Relaxed structures from a DFT study of Cl substituting for Al at the Σ5 (310)[001] symmetric tilt grain boundary in L12 Al3Sc

They can include metastable forms and reference structures, such as a clean host or a free molecule. Learned potentials proposed many of the starting structures, and made any amorphous part.

A periodic cell (Al131ClSc44), relaxed in r2SCAN with the first 24 atoms held:
176
Lattice="8.1732 0 0 4.0866 12.923 0 0 0 29.1493" pbc="T T T"
Al 3.065 8.679 0.652
Al 7.152 8.679 0.652
Al 3.065 2.18 0.864
Al 7.152 2.18 0.864
Al 1.022 0.281 1.239
Al 5.108 0.281 1.239
Al 5.108 6.674 1.205
Al 9.195 6.674 1.205
Al 3.065 4.714 1.862
Al 7.152 4.714 1.862
Sc 7.152 11.267 1.947
Sc 11.238 11.267 1.947
Al 3.065 8.885 27.265
Al 7.152 8.885 27.265
Al 3.065 2.257 27.366
Al 7.152 2.257 27.366
Sc 5.108 10.694 28.375
Sc 9.195 10.694 28.375
Al 7.152 12.734 28.604
Al 11.238 12.734 28.604
Sc 5.108 3.984 28.725
Sc 9.195 3.984 28.725
Al 3.065 6.12 28.768
Al 7.152 6.12 28.768
Al 5.108 9.313 2.431
Al 9.195 9.313 2.43
Al 1.022 2.922 2.502
Al 5.109 2.922 2.501
Al 3.064 0.925 3.249
Al 7.154 0.926 3.249
Sc 3.065 7.359 3.214
Sc 7.152 7.359 3.214
Al 5.108 5.432 3.849
Al 9.194 5.433 3.849
Al 5.107 11.915 3.842
Al 9.194 11.913 3.844
Sc 3.066 3.523 4.534
Sc 7.152 3.523 4.535
Al 7.151 9.953 4.481
Al 11.236 9.953 4.481
Al 1.022 1.573 5.145
Al 5.109 1.574 5.14
Al 5.108 8.018 5.138
Al 9.194 8.02 5.139
Al 3.065 6.085 5.809
Al 7.15 6.085 5.809
Sc 7.149 12.554 5.774
Sc 11.239 12.554 5.774
Al 5.107 10.605 6.419
Al 9.195 10.609 6.427
Al 5.108 4.157 6.468
Al 9.195 4.159 6.467
Al 3.064 2.213 7.106
Al 7.151 2.213 7.105
Sc 3.065 8.661 7.093
Sc 7.149 8.661 7.093
Al 1.02 0.282 7.724
Al 5.107 0.289 7.709
Al 5.107 6.724 7.737
Al 9.193 6.726 7.735
Al 7.138 11.258 8.34
Al 11.247 11.258 8.34
Sc 3.062 4.791 8.42
Sc 7.15 4.791 8.42
Al 5.106 9.295 9.02
Al 9.193 9.289 9.019
Al 1.019 2.856 9.066
Al 5.106 2.859 9.068
Sc 3.055 0.908 9.67
Sc 7.156 0.909 9.669
Al 3.06 7.364 9.732
Al 7.152 7.364 9.732
Al 9.192 11.924 10.174
Al 5.105 11.913 10.295
Al 5.105 5.476 10.363
Al 9.192 5.474 10.364
Sc 7.135 9.966 10.874
Sc 11.25 9.967 10.874
Al 3.065 3.451 11.023
Al 7.147 3.45 11.023
Al 1.019 1.526 11.668
Al 5.106 1.531 11.654
Al 9.194 8.081 11.741
Al 5.106 8.06 11.759
Al 7.142 12.492 12.32
Al 11.241 12.493 12.319
Sc 3.059 6.039 12.367
Sc 7.154 6.04 12.366
Al 9.193 10.744 12.543
Al 9.193 4.05 12.701
Al 5.107 4.058 12.698
Al 5.105 10.675 12.787
Sc 3.065 2.239 13.81
Sc 7.146 2.239 13.81
Al 5.105 0.218 14.043
Al 1.019 0.196 14.065
Sc 3.125 8.915 14.138
Sc 7.087 8.916 14.137
Al 5.107 6.764 14.217
Al 9.194 6.803 14.215
Cl 9.194 10.276 14.735
Al 5.109 4.229 15.246
Al 9.196 4.255 15.243
Al 5.104 10.741 15.456
Al 3.052 6.258 15.816
Al 7.164 6.257 15.816
Al 7.125 12.664 15.885
Al 11.262 12.664 15.886
Sc 5.107 1.644 16.527
Sc 1.021 1.682 16.544
Al 5.107 8.216 16.465
Al 9.198 8.132 16.557
Al 3.071 3.606 17.021
Al 7.146 3.606 17.021
Al 7.138 10.028 17.126
Al 11.248 10.026 17.126
Al 9.193 11.942 17.714
Sc 9.196 5.524 17.838
Sc 5.109 5.563 17.806
Al 5.108 12.007 17.867
Al 3.065 1.015 18.444
Al 7.152 1.016 18.442
Al 7.151 7.484 18.449
Al 3.066 7.483 18.452
Al 1.023 2.962 19.088
Al 5.109 2.966 19.075
Sc 9.194 9.407 19.112
Sc 5.107 9.395 19.154
Al 3.069 4.904 19.745
Al 7.147 4.902 19.746
Al 7.151 11.355 19.732
Al 11.238 11.355 19.732
Sc 1.022 0.385 20.398
Sc 5.109 0.367 20.357
Al 5.109 6.832 20.41
Al 9.195 6.836 20.41
Al 3.07 2.318 21.025
Al 7.146 2.318 21.024
Al 3.066 8.768 21.058
Al 7.152 8.769 21.058
Sc 5.108 4.261 21.697
Sc 9.195 4.256 21.696
Al 5.109 10.715 21.697
Al 9.194 10.714 21.685
Al 3.065 6.197 22.333
Al 7.152 6.197 22.333
Al 7.156 12.648 22.314
Al 11.235 12.648 22.315
Al 5.109 1.67 22.948
Al 1.021 1.674 22.958
Sc 5.109 8.134 23.01
Sc 9.195 8.136 23.006
Al 3.065 3.626 23.628
Al 7.152 3.626 23.629
Al 7.152 10.074 23.651
Al 11.239 10.073 23.651
Al 5.108 5.562 24.328
Al 9.195 5.561 24.328
Sc 5.109 12.027 24.255
Sc 9.196 12.026 24.255
Al 3.066 1.02 24.884
Al 7.152 1.02 24.884
Al 3.066 7.454 24.947
Al 7.153 7.454 24.946
Sc 1.022 2.961 25.491
Sc 5.108 2.962 25.49
Al 5.109 9.483 25.595
Al 9.195 9.483 25.595
Al 7.151 11.4 26.23
Al 11.238 11.4 26.231
Al 3.065 4.859 26.344
Al 7.152 4.859 26.344
Al 1.022 0.443 26.9
Al 5.108 0.445 26.899
Sc 5.108 6.899 26.947
Sc 9.195 6.9 26.948

A periodic cell (Al131ClSc44), relaxed in r2SCAN with the first 24 atoms held:
176
Lattice="8.1732 0 0 4.0866 12.923 0 0 0 29.1493" pbc="T T T"
Al 3.065 8.679 0.652
Al 7.152 8.679 0.652
Al 3.065 2.18 0.864
Al 7.152 2.18 0.864
Al 1.022 0.281 1.239
Al 5.108 0.281 1.239
Al 5.108 6.674 1.205
Al 9.195 6.674 1.205
Al 3.065 4.714 1.862
Al 7.152 4.714 1.862
Sc 7.152 11.267 1.947
Sc 11.238 11.267 1.947
Al 3.065 8.885 27.265
Al 7.152 8.885 27.265
Al 3.065 2.257 27.366
Al 7.152 2.257 27.366
Sc 5.108 10.694 28.375
Sc 9.195 10.694 28.375
Al 7.152 12.734 28.604
Al 11.238 12.734 28.604
Sc 5.108 3.984 28.725
Sc 9.195 3.984 28.725
Al 3.065 6.12 28.768
Al 7.152 6.12 28.768
Al 5.108 9.312 2.425
Al 9.195 9.313 2.43
Al 1.022 2.921 2.499
Al 5.109 2.923 2.501
Al 3.065 0.925 3.249
Al 7.152 0.925 3.249
Sc 3.064 7.359 3.212
Sc 7.153 7.359 3.211
Al 5.107 5.433 3.849
Al 9.194 5.431 3.847
Al 5.107 11.914 3.842
Al 9.194 11.917 3.841
Sc 3.064 3.521 4.531
Sc 7.153 3.521 4.531
Al 7.15 9.954 4.48
Al 11.237 9.954 4.479
Al 1.022 1.573 5.145
Al 5.108 1.572 5.146
Al 5.107 8.02 5.131
Al 9.194 8.014 5.139
Al 3.061 6.085 5.808
Al 7.153 6.085 5.807
Sc 7.148 12.554 5.774
Sc 11.238 12.554 5.774
Al 5.107 10.609 6.422
Al 9.194 10.61 6.404
Al 5.107 4.152 6.461
Al 9.194 4.159 6.465
Al 3.064 2.211 7.101
Al 7.149 2.21 7.101
Sc 3.071 8.662 7.087
Sc 7.141 8.663 7.087
Al 1.02 0.281 7.721
Al 5.106 0.277 7.721
Al 5.106 6.718 7.72
Al 9.193 6.73 7.756
Al 7.142 11.264 8.343
Al 11.243 11.264 8.344
Sc 3.071 4.784 8.412
Sc 7.14 4.785 8.412
Al 9.192 9.38 8.941
Al 5.106 9.299 9.021
Al 1.018 2.852 9.066
Al 5.106 2.853 9.065
Sc 3.063 0.903 9.665
Sc 7.147 0.903 9.665
Al 3.097 7.354 9.727
Al 7.113 7.355 9.726
Al 9.192 5.43 10.341
Al 5.105 11.907 10.284
Al 9.192 11.924 10.299
Al 5.105 5.478 10.386
Sc 7.137 9.982 10.873
Sc 11.246 9.98 10.872
Al 3.08 3.444 11.022
Al 7.131 3.444 11.021
Al 9.192 8.129 11.357
Al 1.019 1.516 11.648
Al 5.106 1.538 11.661
Al 5.106 8.06 11.819
Al 7.149 12.486 12.318
Al 11.233 12.485 12.318
Sc 2.991 6.042 12.401
Sc 7.221 6.041 12.399
Al 9.194 3.969 12.678
Al 5.106 4.077 12.722
Al 5.104 10.665 12.802
Al 9.191 10.658 12.767
Cl 9.19 7.335 13.569
Sc 3.075 2.225 13.821
Sc 7.136 2.224 13.82
Al 1.018 0.18 14.033
Al 5.105 0.169 14.032
Al 5.108 6.769 14.231
Sc 3.066 8.936 14.198
Sc 7.147 8.936 14.197
Al 9.197 4.276 15.226
Al 5.109 4.222 15.279
Al 9.193 10.685 15.445
Al 5.106 10.723 15.463
Al 3.034 6.233 15.837
Al 7.182 6.232 15.838
Al 7.157 12.612 15.819
Al 11.231 12.613 15.82
Sc 1.022 1.629 16.522
Sc 5.108 1.636 16.532
Al 5.11 8.189 16.486
Al 9.197 8.158 16.522
Al 3.055 3.599 17.011
Al 7.162 3.6 17.011
Al 7.153 9.989 17.119
Al 11.235 9.991 17.118
Sc 5.108 5.547 17.835
Sc 9.195 5.553 17.817
Al 9.195 11.977 17.836
Al 5.109 11.986 17.851
Al 3.065 1.003 18.435
Al 7.154 1.002 18.435
Al 3.064 7.479 18.462
Al 7.154 7.478 18.463
Al 1.022 2.959 19.073
Al 5.109 2.956 19.078
Sc 5.108 9.403 19.153
Sc 9.195 9.402 19.162
Al 3.064 4.893 19.743
Al 7.152 4.892 19.742
Al 7.149 11.352 19.746
Al 11.24 11.352 19.745
Sc 1.023 0.369 20.374
Sc 5.109 0.367 20.372
Al 5.109 6.829 20.414
Al 9.195 6.828 20.415
Al 3.065 2.313 21.021
Al 7.151 2.314 21.021
Al 3.066 8.763 21.07
Al 7.151 8.763 21.07
Sc 5.109 4.254 21.697
Sc 9.195 4.254 21.699
Al 5.109 10.713 21.704
Al 9.195 10.713 21.702
Al 3.064 6.19 22.337
Al 7.153 6.19 22.337
Al 7.153 12.649 22.32
Al 11.239 12.649 22.32
Al 1.022 1.671 22.954
Al 5.109 1.671 22.954
Sc 5.109 8.13 23.011
Sc 9.196 8.132 23.015
Al 3.066 3.622 23.629
Al 7.151 3.622 23.629
Al 7.152 10.072 23.658
Al 11.24 10.072 23.658
Al 5.108 5.557 24.328
Al 9.195 5.558 24.33
Sc 5.109 12.027 24.26
Sc 9.196 12.026 24.259
Al 3.067 1.019 24.885
Al 7.152 1.019 24.884
Al 3.067 7.451 24.948
Al 7.153 7.451 24.949
Sc 1.022 2.959 25.491
Sc 5.109 2.96 25.492
Al 5.108 9.482 25.598
Al 9.195 9.482 25.598
Al 7.151 11.4 26.231
Al 11.237 11.4 26.232
Al 3.065 4.857 26.345
Al 7.153 4.857 26.346
Al 1.022 0.444 26.901
Al 5.108 0.445 26.901
Sc 5.108 6.897 26.946
Sc 9.195 6.899 26.947

A periodic cell (Al131ClSc44), relaxed in r2SCAN with the first 24 atoms held:
176
Lattice="8.1732 0 0 4.0866 12.923 0 0 0 29.1493" pbc="T T T"
Al 3.065 8.679 0.652
Al 7.152 8.679 0.652
Al 3.065 2.18 0.864
Al 7.152 2.18 0.864
Al 1.022 0.281 1.239
Al 5.108 0.281 1.239
Al 5.108 6.674 1.205
Al 9.195 6.674 1.205
Al 3.065 4.714 1.862
Al 7.152 4.714 1.862
Sc 7.152 11.267 1.947
Sc 11.238 11.267 1.947
Al 3.065 8.885 27.265
Al 7.152 8.885 27.265
Al 3.065 2.257 27.366
Al 7.152 2.257 27.366
Sc 5.108 10.694 28.375
Sc 9.195 10.694 28.375
Al 7.152 12.734 28.604
Al 11.238 12.734 28.604
Sc 5.108 3.984 28.725
Sc 9.195 3.984 28.725
Al 3.065 6.12 28.768
Al 7.152 6.12 28.768
Al 5.108 9.311 2.427
Al 9.194 9.311 2.428
Al 1.022 2.92 2.497
Al 5.109 2.919 2.497
Al 3.066 0.918 3.247
Al 7.152 0.919 3.247
Sc 3.065 7.357 3.21
Sc 7.152 7.356 3.213
Al 5.107 5.429 3.843
Al 9.196 5.429 3.843
Al 5.108 11.906 3.842
Al 9.194 11.905 3.843
Sc 3.066 3.517 4.525
Sc 7.152 3.517 4.525
Al 7.151 9.945 4.482
Al 11.237 9.946 4.482
Al 1.022 1.563 5.137
Al 5.108 1.563 5.137
Al 5.107 8.012 5.139
Al 9.195 8.013 5.139
Al 3.064 6.081 5.801
Al 7.151 6.08 5.804
Sc 7.15 12.54 5.772
Sc 11.237 12.541 5.771
Al 5.108 10.592 6.422
Al 9.194 10.593 6.422
Al 9.195 4.149 6.453
Al 5.107 4.15 6.453
Al 3.064 2.202 7.088
Al 7.15 2.201 7.086
Sc 3.064 8.65 7.101
Sc 7.15 8.651 7.097
Al 1.02 0.263 7.708
Al 5.107 0.264 7.708
Al 5.109 6.718 7.735
Al 9.192 6.718 7.734
Al 7.15 11.239 8.347
Al 11.236 11.239 8.349
Sc 3.063 4.786 8.4
Sc 7.15 4.784 8.396
Al 1.015 2.843 9.033
Al 5.11 2.842 9.032
Al 5.108 9.285 9.03
Al 9.192 9.284 9.03
Sc 3.063 0.888 9.648
Sc 7.149 0.884 9.639
Al 3.063 7.356 9.722
Al 7.15 7.346 9.754
Al 5.105 11.887 10.27
Al 9.195 11.887 10.27
Al 5.119 5.457 10.356
Al 9.179 5.458 10.356
Sc 11.236 9.948 10.892
Sc 7.15 9.954 10.891
Al 3.063 3.444 10.956
Al 7.15 3.439 10.978
Al 1.008 1.494 11.589
Al 5.118 1.495 11.589
Al 5.116 8.06 11.756
Al 9.182 8.06 11.756
Sc 3.063 6.049 12.313
Al 7.149 12.45 12.28
Al 11.236 12.466 12.293
Sc 7.151 5.965 12.465
Al 5.069 4.002 12.659
Al 9.231 4.001 12.659
Al 5.102 10.668 12.764
Al 9.198 10.668 12.764
Sc 3.063 2.131 13.607
Sc 7.149 2.194 13.689
Al 1.028 0.193 14.021
Al 5.096 0.193 14.021
Sc 3.064 8.987 14.137
Sc 7.15 9.024 14.135
Al 5.081 6.862 14.204
Al 9.221 6.862 14.204
Al 5.779 4.417 15.088
Al 8.518 4.417 15.086
Al 5.085 10.777 15.428
Al 9.215 10.776 15.428
Al 3.066 6.464 15.804
Al 7.151 6.6 15.833
Al 7.153 12.608 15.844
Al 11.238 12.716 15.818
Cl 3.062 3.243 15.859
Al 5.072 8.289 16.445
Al 9.232 8.289 16.444
Sc 1.077 1.77 16.501
Sc 5.052 1.774 16.502
Al 7.151 10.036 17.086
Al 11.237 10.074 17.098
Al 7.151 3.576 17.277
Sc 5.125 5.581 17.765
Sc 9.179 5.58 17.764
Al 5.084 12.05 17.824
Al 9.221 12.05 17.822
Al 7.151 1.037 18.425
Al 3.065 1.002 18.475
Al 3.065 7.485 18.455
Al 7.152 7.517 18.485
Al 1.064 2.989 19.118
Al 5.068 2.989 19.12
Sc 5.102 9.426 19.123
Sc 9.202 9.426 19.124
Al 3.065 4.907 19.729
Al 7.151 11.386 19.718
Al 11.238 11.372 19.732
Al 7.152 4.939 19.762
Sc 1.016 0.385 20.392
Sc 5.116 0.384 20.391
Al 5.106 6.842 20.39
Al 9.198 6.842 20.39
Al 7.152 2.351 20.998
Al 3.066 2.326 21.066
Al 3.065 8.78 21.054
Al 7.152 8.781 21.055
Sc 5.107 4.276 21.725
Sc 9.197 4.276 21.724
Al 5.114 10.727 21.693
Al 9.191 10.727 21.693
Al 3.065 6.209 22.32
Al 7.152 6.215 22.332
Al 7.153 12.66 22.327
Al 11.239 12.663 22.321
Al 1.021 1.683 22.969
Al 5.11 1.682 22.968
Sc 5.108 8.142 23.001
Sc 9.197 8.143 23
Al 3.066 3.633 23.644
Al 7.153 3.634 23.636
Al 7.153 10.082 23.649
Al 11.24 10.08 23.649
Al 5.108 5.572 24.333
Al 9.196 5.572 24.333
Sc 5.108 12.032 24.26
Sc 9.198 12.031 24.26
Al 3.066 1.028 24.884
Al 7.153 1.026 24.889
Al 3.067 7.463 24.946
Al 7.153 7.462 24.945
Sc 1.019 2.97 25.5
Sc 5.111 2.97 25.5
Al 5.108 9.487 25.595
Al 9.196 9.487 25.594
Al 7.151 11.404 26.23
Al 11.239 11.402 26.232
Al 3.064 4.864 26.349
Al 7.152 4.865 26.349
Al 1.022 0.447 26.902
Al 5.108 0.449 26.904
Sc 5.109 6.904 26.949
Sc 9.194 6.904 26.95

A periodic cell (Al131ClSc44), relaxed in r2SCAN with the first 24 atoms held:
176
Lattice="8.1732 0 0 4.0866 12.923 0 0 0 29.1493" pbc="T T T"
Al 3.065 8.679 0.652
Al 7.152 8.679 0.652
Al 3.065 2.18 0.864
Al 7.152 2.18 0.864
Al 1.022 0.281 1.239
Al 5.108 0.281 1.239
Al 5.108 6.674 1.205
Al 9.195 6.674 1.205
Al 3.065 4.714 1.862
Al 7.152 4.714 1.862
Sc 7.152 11.267 1.947
Sc 11.238 11.267 1.947
Al 3.065 8.885 27.265
Al 7.152 8.885 27.265
Al 3.065 2.257 27.366
Al 7.152 2.257 27.366
Sc 5.108 10.694 28.375
Sc 9.195 10.694 28.375
Al 7.152 12.734 28.604
Al 11.238 12.734 28.604
Sc 5.108 3.984 28.725
Sc 9.195 3.984 28.725
Al 3.065 6.12 28.768
Al 7.152 6.12 28.768
Al 5.108 9.315 2.428
Al 9.195 9.315 2.429
Al 1.022 2.921 2.501
Al 5.109 2.92 2.502
Sc 3.065 7.363 3.212
Sc 7.152 7.363 3.212
Al 3.067 0.925 3.253
Al 7.151 0.925 3.253
Al 5.109 5.432 3.843
Al 9.195 5.433 3.844
Al 5.108 11.918 3.847
Al 9.194 11.915 3.848
Sc 3.067 3.523 4.533
Sc 7.153 3.523 4.532
Al 7.15 9.959 4.482
Al 11.239 9.959 4.482
Al 1.023 1.572 5.148
Al 5.109 1.573 5.15
Al 5.108 8.025 5.135
Al 9.195 8.026 5.134
Al 3.064 6.09 5.803
Al 7.152 6.09 5.803
Sc 7.151 12.555 5.783
Sc 11.238 12.555 5.783
Al 5.108 10.613 6.427
Al 9.195 10.613 6.43
Al 5.108 4.161 6.461
Al 9.195 4.153 6.463
Al 3.064 2.212 7.107
Al 7.152 2.212 7.107
Sc 3.066 8.674 7.086
Sc 7.15 8.674 7.086
Al 1.021 0.285 7.734
Al 5.108 0.281 7.731
Al 5.108 6.735 7.723
Al 9.195 6.737 7.719
Sc 3.067 4.794 8.411
Sc 7.147 4.795 8.411
Al 7.152 11.261 8.36
Al 11.236 11.261 8.36
Al 5.108 9.312 9.02
Al 9.194 9.305 9.024
Al 1.02 2.86 9.064
Al 5.107 2.854 9.057
Sc 3.064 0.909 9.682
Sc 7.15 0.909 9.681
Al 3.073 7.385 9.694
Al 7.142 7.385 9.695
Al 5.107 5.473 10.333
Al 9.193 5.521 10.292
Al 5.107 11.906 10.304
Al 9.194 11.903 10.294
Sc 7.151 9.958 10.893
Sc 11.237 9.957 10.892
Al 3.059 3.458 11.023
Al 7.156 3.458 11.024
Al 5.109 1.535 11.648
Al 1.021 1.546 11.661
Al 5.107 8.078 11.741
Al 9.194 8.087 11.77
Sc 3.067 6.078 12.281
Sc 7.149 6.077 12.283
Al 7.157 12.458 12.31
Al 11.231 12.459 12.309
Al 5.106 4.078 12.716
Al 9.194 4.176 12.652
Al 5.106 10.649 12.781
Al 9.195 10.657 12.781
Sc 3.095 2.177 13.755
Sc 7.122 2.179 13.759
Al 1.02 0.122 14.014
Al 5.108 0.156 14.033
Sc 3.048 8.906 14.136
Sc 7.169 8.908 14.135
Al 5.108 6.749 14.159
Al 9.195 6.667 14.185
Cl 9.2 3.424 14.88
Al 5.11 4.19 15.268
Al 5.106 10.69 15.44
Al 9.195 10.715 15.438
Al 3.087 6.264 15.798
Al 7.131 6.262 15.797
Al 7.144 12.642 15.818
Al 11.246 12.638 15.818
Al 5.108 8.166 16.412
Al 9.196 8.157 16.397
Sc 5.112 1.633 16.537
Sc 1.02 1.607 16.562
Al 7.154 9.975 17.066
Al 11.234 9.972 17.065
Al 3.127 3.587 17.193
Al 7.093 3.589 17.19
Sc 9.195 5.544 17.785
Sc 5.108 5.573 17.833
Al 5.11 11.972 17.824
Al 9.195 11.976 17.834
Al 3.079 0.982 18.446
Al 7.14 0.983 18.449
Al 3.061 7.475 18.436
Al 7.155 7.476 18.435
Al 1.022 2.97 19.071
Al 5.111 2.959 19.111
Sc 5.108 9.388 19.105
Sc 9.195 9.382 19.104
Al 7.152 11.336 19.734
Al 11.237 11.336 19.735
Al 3.07 4.908 19.755
Al 7.146 4.907 19.755
Sc 1.024 0.37 20.359
Sc 5.11 0.354 20.381
Al 5.109 6.833 20.405
Al 9.195 6.83 20.396
Al 3.069 2.314 21.029
Al 7.148 2.313 21.029
Al 3.064 8.761 21.049
Al 7.154 8.761 21.05
Sc 5.109 4.259 21.719
Sc 9.195 4.257 21.698
Al 5.109 10.706 21.683
Al 9.197 10.701 21.69
Al 3.064 6.196 22.337
Al 7.154 6.196 22.337
Al 7.151 12.64 22.314
Al 11.241 12.64 22.314
Al 1.022 1.667 22.95
Al 5.109 1.667 22.956
Sc 5.109 8.129 23.004
Sc 9.196 8.129 23.005
Al 3.065 3.622 23.633
Al 7.154 3.622 23.634
Al 7.153 10.068 23.646
Al 11.239 10.069 23.645
Al 5.108 5.559 24.333
Al 9.195 5.559 24.33
Sc 5.109 12.021 24.252
Sc 9.196 12.02 24.254
Al 3.066 1.016 24.882
Al 7.153 1.016 24.882
Al 3.066 7.452 24.947
Al 7.154 7.452 24.947
Sc 1.022 2.959 25.491
Sc 5.109 2.96 25.494
Al 5.108 9.481 25.593
Al 9.195 9.48 25.593
Al 7.15 11.399 26.229
Al 11.238 11.399 26.229
Al 3.064 4.859 26.346
Al 7.154 4.858 26.347
Al 1.021 0.442 26.898
Al 5.109 0.443 26.9
Sc 5.108 6.899 26.947
Sc 9.195 6.9 26.949

A periodic cell (Al131ClSc44), relaxed in r2SCAN with the first 24 atoms held:
176
Lattice="8.1732 0 0 4.0866 12.923 0 0 0 29.1493" pbc="T T T"
Al 3.065 8.679 0.652
Al 7.152 8.679 0.652
Al 3.065 2.18 0.864
Al 7.152 2.18 0.864
Al 1.022 0.281 1.239
Al 5.108 0.281 1.239
Al 5.108 6.674 1.205
Al 9.195 6.674 1.205
Al 3.065 4.714 1.862
Al 7.152 4.714 1.862
Sc 7.152 11.267 1.947
Sc 11.238 11.267 1.947
Al 3.065 8.885 27.265
Al 7.152 8.885 27.265
Al 3.065 2.257 27.366
Al 7.152 2.257 27.366
Sc 5.108 10.694 28.375
Sc 9.195 10.694 28.375
Al 7.152 12.734 28.604
Al 11.238 12.734 28.604
Sc 5.108 3.984 28.725
Sc 9.195 3.984 28.725
Al 3.065 6.12 28.768
Al 7.152 6.12 28.768
Al 5.108 9.315 2.427
Al 9.195 9.315 2.429
Al 1.023 2.923 2.499
Al 5.109 2.923 2.499
Al 3.065 0.925 3.25
Al 7.152 0.925 3.248
Sc 3.065 7.365 3.213
Sc 7.152 7.364 3.211
Al 5.108 5.438 3.844
Al 9.195 5.438 3.844
Al 5.107 11.915 3.845
Al 9.194 11.916 3.845
Sc 3.065 3.528 4.528
Sc 7.152 3.528 4.527
Al 7.151 9.957 4.485
Al 11.237 9.957 4.484
Al 1.021 1.575 5.138
Al 5.109 1.575 5.138
Al 5.109 8.027 5.139
Al 9.194 8.028 5.139
Al 3.064 6.095 5.803
Al 7.15 6.096 5.803
Sc 7.15 12.556 5.779
Sc 11.237 12.556 5.778
Al 5.107 10.611 6.429
Al 9.195 10.611 6.429
Al 5.109 4.169 6.454
Al 9.194 4.168 6.454
Al 3.064 2.222 7.088
Al 7.151 2.221 7.091
Sc 3.064 8.669 7.096
Sc 7.15 8.674 7.1
Al 1.017 0.283 7.716
Al 5.111 0.282 7.715
Al 5.106 6.74 7.73
Al 9.194 6.74 7.73
Sc 3.063 4.807 8.401
Sc 7.149 4.806 8.403
Al 7.15 11.257 8.357
Al 11.237 11.258 8.356
Al 1.019 2.871 9.038
Al 5.107 2.87 9.037
Al 5.106 9.308 9.036
Al 9.194 9.309 9.037
Sc 3.063 0.924 9.627
Sc 7.15 0.922 9.655
Al 3.064 7.381 9.726
Al 7.149 7.381 9.726
Al 5.105 5.493 10.341
Al 9.192 5.493 10.34
Al 5.102 11.913 10.281
Al 9.197 11.912 10.281
Sc 7.149 9.961 10.912
Sc 11.237 9.971 10.902
Al 3.063 3.471 10.992
Al 7.15 3.484 10.974
Al 1.031 1.564 11.611
Al 5.097 1.565 11.611
Al 5.103 8.081 11.765
Al 9.196 8.082 11.766
Al 7.15 12.511 12.201
Sc 3.063 6.051 12.337
Sc 7.151 6.051 12.339
Al 11.236 12.502 12.258
Al 5.101 4.089 12.682
Al 9.198 4.088 12.681
Al 5.093 10.682 12.814
Al 9.208 10.682 12.813
Sc 7.15 2.293 13.655
Sc 3.062 2.277 13.797
Al 1.176 0.173 13.937
Al 4.95 0.175 13.936
Al 5.111 6.767 14.192
Al 9.192 6.769 14.193
Sc 3.065 8.895 14.165
Sc 7.15 8.911 14.165
Al 5.166 4.189 15.241
Al 9.14 4.193 15.241
Cl 7.153 0.458 15.441
Al 5.092 10.726 15.475
Al 9.209 10.727 15.476
Al 3.065 6.223 15.782
Al 7.152 6.253 15.81
Al 7.15 12.613 15.893
Al 5.113 8.172 16.444
Al 9.192 8.173 16.445
Sc 0.978 1.629 16.544
Sc 5.153 1.627 16.545
Al 3.066 3.583 16.97
Al 7.152 3.637 17.098
Al 7.15 9.972 17.096
Al 11.237 9.996 17.062
Sc 5.096 5.544 17.806
Sc 9.208 5.544 17.807
Al 5.118 11.961 17.86
Al 9.185 11.961 17.86
Al 3.066 0.988 18.43
Al 3.065 7.482 18.414
Al 7.152 7.47 18.429
Al 7.152 1.042 18.546
Al 1.049 2.962 19.09
Al 5.084 2.961 19.091
Sc 5.101 9.374 19.131
Sc 9.2 9.374 19.132
Al 3.065 4.893 19.739
Al 7.151 4.888 19.737
Al 7.151 11.33 19.721
Al 11.238 11.331 19.746
Sc 1.032 0.359 20.386
Sc 5.099 0.358 20.386
Al 5.11 6.823 20.402
Al 9.194 6.823 20.401
Al 3.065 2.313 21.032
Al 7.151 2.315 21.027
Al 3.066 8.755 21.061
Al 7.152 8.756 21.055
Sc 5.106 4.257 21.7
Sc 9.197 4.258 21.7
Al 5.104 10.696 21.699
Al 9.199 10.697 21.7
Al 3.065 6.191 22.331
Al 7.152 6.189 22.333
Al 7.152 12.638 22.317
Al 11.239 12.635 22.322
Al 1.019 1.667 22.955
Al 5.111 1.668 22.956
Sc 5.11 8.122 23.009
Sc 9.194 8.122 23.008
Al 3.066 3.619 23.631
Al 7.152 3.624 23.633
Al 7.153 10.064 23.652
Al 11.239 10.064 23.65
Al 5.106 5.556 24.33
Al 9.197 5.556 24.33
Sc 5.11 12.02 24.256
Sc 9.194 12.021 24.257
Al 3.066 1.017 24.886
Al 7.153 1.015 24.884
Al 7.153 7.449 24.947
Al 3.066 7.45 24.948
Sc 1.021 2.959 25.492
Sc 5.109 2.958 25.493
Al 5.107 9.478 25.596
Al 9.195 9.479 25.595
Al 7.151 11.398 26.231
Al 11.238 11.397 26.23
Al 3.065 4.857 26.345
Al 7.152 4.856 26.345
Al 1.022 0.443 26.899
Al 5.108 0.443 26.899
Sc 5.108 6.897 26.948
Sc 9.195 6.898 26.948
